Relaxed crystal structures

Pm3Tm (P63/mmc), relaxed in r2SCAN:
{"group": "P6_3/mmc", "cell": {"a": 7.375, "c": 5.821}, "sites": [["Pm", "6h", 0.8314, 0.6628, 0.25], ["Tm", "2c", "1/3", "2/3", 0.25]]}
